Relaxed structures: Pnma SrZnO2(001) on F-43m BAs(111)A

2 cells of SrZnO2(001) on 4 of BAs(111)A, with [1-10] along [10-1]; the film is strained by +1.4% and +1.1% in the plane and −0.9% along its normal. The learned potential PET-MAD placed the film on the substrate, for up to three pairs of terminations. DFT then relaxed up to 6 Å on each side of the interface, with the rest of the substrate held and the rest of the film rigid, and the same atoms of each slab alone.

The interface (32 As, 32 B, 32 O, 16 Sr and 16 Zn atoms), relaxed in r2SCAN+rVV10:
128
Lattice="6.7606 0 0 3.3803 5.8548 0 0 0 57.6" pbc="T T F"
B 6.76 1.955 7.154
As 3.384 3.907 7.623
As 1.657 1.001 7.909
As 5.11 0.999 7.903
As 6.763 3.866 7.911
B 3.383 2.045 8.505
B 4.994 4.836 8.506
B 8.534 4.835 8.504
B 6.766 1.957 8.908
As 3.384 1.963 10.636
As 5.066 4.878 10.637
As 8.46 4.877 10.637
As 6.762 1.953 10.846
B 3.382 0.001 11.338
B 1.716 2.942 11.384
B 5.048 2.944 11.384
B 3.382 5.826 11.384
As 0 0 13.441
As 3.38 0 13.441
As 1.69 2.927 13.441
As 5.07 2.927 13.441
B 1.69 0.976 14.131
B 5.07 0.976 14.131
B 3.38 3.903 14.131
B 6.761 3.903 14.131
As 1.69 0.976 16.201
As 5.07 0.976 16.201
As 3.38 3.903 16.201
As 6.761 3.903 16.201
B 3.38 1.952 16.891
B 6.761 1.952 16.891
B 5.07 4.879 16.891
B 8.451 4.879 16.891
As 3.38 1.952 18.961
As 6.761 1.952 18.961
As 5.07 4.879 18.961
As 8.451 4.879 18.961
B 0 0 19.651
B 3.38 0 19.651
B 1.69 2.927 19.651
B 5.07 2.927 19.651
As 0 0 21.721
As 3.38 0 21.721
As 1.69 2.927 21.721
As 5.07 2.927 21.721
B 1.69 0.976 22.411
B 5.07 0.976 22.411
B 3.38 3.903 22.411
B 6.761 3.903 22.411
As 1.703 0.985 24.483
As 5.069 0.976 24.483
As 3.379 3.902 24.482
As 6.762 3.906 24.471
B 6.762 1.949 25.149
B 5.066 4.883 25.149
B 3.395 1.961 25.211
B 8.452 4.88 25.197
As 6.755 1.932 27.177
As 5.049 4.885 27.178
As 3.438 1.985 27.319
As 8.445 4.876 27.264
B 8.419 2.878 27.99
B 5.18 2.99 28.019
B 6.701 5.853 27.991
O 8.25 2.853 29.427
O 6.595 5.719 29.428
Zn 6.393 3.691 29.731
Zn 1.976 1.141 30.267
Sr 5.221 1 30.386
Sr 3.477 4.021 30.388
O 0.669 0.386 31.422
O 5.742 3.314 31.538
O 3.229 1.864 31.684
O 8.342 4.817 31.8
Sr 7.821 2.614 32.885
Sr 6.174 5.466 32.884
Zn 4.521 2.61 32.979
Zn 9.602 5.544 33.018
O 5.728 1.365 33.951
O 4.045 4.277 33.95
O 2.258 1.305 34.852
O 7.328 4.233 34.852
Zn 3.386 0.006 35.849
Zn 1.696 2.933 35.849
Sr 0.072 0.041 35.88
Sr 5.143 2.969 35.88
O 4.672 0.734 37.12
O 2.982 3.662 37.12
O 7.207 2.199 37.279
O 5.517 5.127 37.279
Sr 2.608 1.504 38.518
Zn 5.921 1.47 38.55
Zn 4.231 4.397 38.55
Sr 7.679 4.431 38.518
O 4.791 2.767 39.547
O 9.862 5.694 39.547
O 8.259 2.796 40.461
O 6.569 5.724 40.461
Sr 5.373 1.135 41.491
Zn 2.063 1.168 41.458
Sr 3.683 4.062 41.491
Zn 7.133 4.095 41.458
O 0.776 0.438 42.727
O 5.846 3.365 42.727
O 3.312 1.899 42.891
O 8.383 4.826 42.891
Sr 7.909 2.596 44.128
Sr 6.219 5.523 44.128
Zn 4.597 2.633 44.159
Zn 9.668 5.561 44.159
O 5.724 1.335 45.157
O 4.034 4.262 45.157
O 2.243 1.278 46.051
O 7.313 4.205 46.051
Zn 3.432 0.012 47.005
Zn 1.742 2.939 47.005
Sr 0.146 0.07 47.148
Sr 5.216 2.997 47.148
O 4.722 0.759 48.224
O 3.032 3.687 48.224
O 7.34 2.269 48.572
O 5.65 5.197 48.572
Sr 2.799 1.597 49.574
Sr 7.869 4.524 49.574
Zn 6.025 1.514 49.858
Zn 4.335 4.442 49.858
O 4.772 2.741 50.505
O 9.842 5.668 50.505

The strained slab of Pnma SrZnO2(001) alone (32 O, 16 Sr and 16 Zn atoms), relaxed in r2SCAN+rVV10:
64
Lattice="6.7606 0 0 3.3803 5.8548 0 0 0 34.56" pbc="T T F"
O 8.396 2.891 6.774
O 6.705 5.818 6.775
Zn 2.054 1.181 7.422
Zn 7.125 4.108 7.422
Sr 5.276 1.089 7.713
Sr 3.587 4.017 7.713
O 0.73 0.416 8.703
O 5.801 3.344 8.703
O 3.347 1.927 9.062
O 8.418 4.855 9.062
Sr 7.922 2.618 10.147
Sr 6.232 5.545 10.147
Zn 4.638 2.672 10.284
Zn 9.708 5.599 10.284
O 5.843 1.416 11.228
O 4.153 4.343 11.228
O 2.35 1.352 12.128
O 7.421 4.28 12.128
Zn 3.479 0.053 13.125
Zn 1.789 2.98 13.125
Sr 0.165 0.088 13.157
Sr 5.235 3.015 13.157
O 4.765 0.781 14.397
O 3.075 3.708 14.397
O 7.299 2.246 14.555
O 5.609 5.174 14.555
Zn 6.014 1.517 15.826
Sr 2.701 1.551 15.794
Zn 4.324 4.444 15.826
Sr 7.771 4.478 15.794
O 4.884 2.814 16.823
O 9.954 5.741 16.823
O 8.351 2.843 17.737
O 6.661 5.771 17.737
Zn 2.156 1.214 18.735
Zn 7.226 4.142 18.735
Sr 5.466 1.181 18.767
Sr 3.776 4.109 18.767
O 0.868 0.485 20.003
O 5.939 3.412 20.003
O 3.405 1.946 20.168
O 8.475 4.873 20.168
Sr 8.001 2.643 21.405
Zn 4.69 2.68 21.435
Sr 6.311 5.57 21.405
Zn 9.76 5.608 21.435
O 5.816 1.382 22.434
O 4.126 4.309 22.434
O 2.335 1.325 23.328
O 7.406 4.252 23.328
Zn 3.525 0.059 24.282
Zn 1.835 2.986 24.282
Sr 0.238 0.117 24.425
Sr 5.309 3.044 24.425
O 4.814 0.806 25.501
O 3.124 3.734 25.501
O 7.433 2.316 25.848
O 5.743 5.244 25.848
Sr 2.891 1.644 26.851
Sr 7.962 4.571 26.851
Zn 6.118 1.561 27.135
Zn 4.428 4.489 27.135
O 4.864 2.788 27.782
O 9.935 5.715 27.782

The interface (32 As, 32 B, 32 O, 16 Sr and 16 Zn atoms), relaxed in r2SCAN+rVV10:
128
Lattice="6.7606 0 0 3.3803 5.8548 0 0 0 57.6" pbc="T T F"
As 1.729 0.989 6.978
As 5.045 1.001 6.979
As 3.383 3.866 6.979
B 3.382 1.95 7.969
B 6.767 1.071 8.15
B 4.311 5.318 8.152
B 9.213 5.317 8.15
As 6.762 1.909 10.039
As 3.379 1.951 10.012
As 5.034 4.903 10.039
As 8.489 4.901 10.039
B 3.38 0.003 10.696
B 1.695 2.923 10.697
B 5.065 2.924 10.697
B 0 0 10.851
As 0 0 12.812
As 3.38 0 12.812
As 1.69 2.927 12.812
As 5.07 2.927 12.812
B 1.69 0.976 13.502
B 5.07 0.976 13.502
B 3.38 3.903 13.502
B 6.761 3.903 13.502
As 1.69 0.976 15.572
As 5.07 0.976 15.572
As 3.38 3.903 15.572
As 6.761 3.903 15.572
B 3.38 1.952 16.262
B 6.761 1.952 16.262
B 5.07 4.879 16.262
B 8.451 4.879 16.262
As 3.38 1.952 18.332
As 6.761 1.952 18.332
As 5.07 4.879 18.332
As 8.451 4.879 18.332
B 0 0 19.022
B 3.38 0 19.022
B 1.69 2.927 19.022
B 5.07 2.927 19.022
As 0 0 21.092
As 3.38 0 21.092
As 1.69 2.927 21.092
As 5.07 2.927 21.092
B 1.69 0.976 21.782
B 5.07 0.976 21.782
B 3.38 3.903 21.782
B 6.761 3.903 21.782
As 5.085 1.017 23.836
As 3.422 3.898 23.836
As 6.733 3.889 23.824
As 1.698 0.983 23.939
B 8.447 4.878 24.251
B 3.403 1.967 24.612
B 6.767 1.976 24.643
B 5.093 4.876 24.644
As 8.471 4.893 26.18
As 3.471 2.007 26.765
As 6.767 1.996 26.81
As 5.109 4.87 26.81
B 8.503 3.12 27.244
B 6.955 5.808 27.247
B 10.031 5.797 27.194
B 5.127 2.968 27.735
As 8.752 5.068 28.691
O 5.098 2.953 29.189
O 0.854 0.476 29.872
Sr 2.864 1.635 29.955
Zn 5.969 1.169 30.516
Zn 4.024 4.549 30.501
Sr 7.078 4.067 30.751
O 4.402 0.597 31.616
O 2.731 3.491 31.607
O 6.788 2.106 32.099
O 5.234 4.798 32.097
Zn 8.274 2.757 33.134
Zn 6.539 5.76 33.135
Sr 4.702 2.697 33.204
Sr 9.866 5.677 33.208
O 7.757 4.46 34.116
O 2.597 1.482 34.185
O 5.858 1.415 35.118
O 4.168 4.343 35.118
Zn 0.226 0.116 36.115
Sr 3.673 0.151 36.146
Zn 5.297 3.043 36.115
Sr 1.982 3.078 36.146
O 1.512 0.844 37.386
O 6.583 3.771 37.386
O 4.047 2.309 37.545
O 9.117 5.237 37.545
Zn 2.761 1.58 38.816
Sr 6.208 1.614 38.784
Sr 4.518 4.541 38.784
Zn 7.831 4.507 38.816
O 8.392 2.877 39.813
O 6.702 5.804 39.813
O 5.098 2.906 40.727
O 3.408 5.834 40.727
Zn 5.663 1.277 41.724
Zn 3.973 4.205 41.724
Sr 2.213 1.244 41.757
Sr 7.283 4.172 41.757
O 4.376 0.547 42.993
O 2.686 3.475 42.993
O 6.913 2.009 43.158
O 5.222 4.936 43.158
Sr 4.748 2.706 44.394
Zn 8.197 2.743 44.425
Sr 9.819 5.633 44.394
Zn 6.507 5.67 44.425
O 2.564 1.445 45.423
O 7.634 4.372 45.423
O 5.843 1.387 46.318
O 4.153 4.315 46.318
Zn 0.272 0.121 47.271
Zn 5.342 3.049 47.271
Sr 3.746 0.18 47.415
Sr 2.056 3.107 47.415
O 1.562 0.869 48.49
O 6.632 3.796 48.49
O 4.18 2.379 48.838
O 9.25 5.307 48.838
Sr 6.399 1.707 49.84
Sr 4.709 4.634 49.84
Zn 2.865 1.624 50.125
Zn 7.935 4.551 50.125
O 8.372 2.85 50.771
O 6.682 5.778 50.771
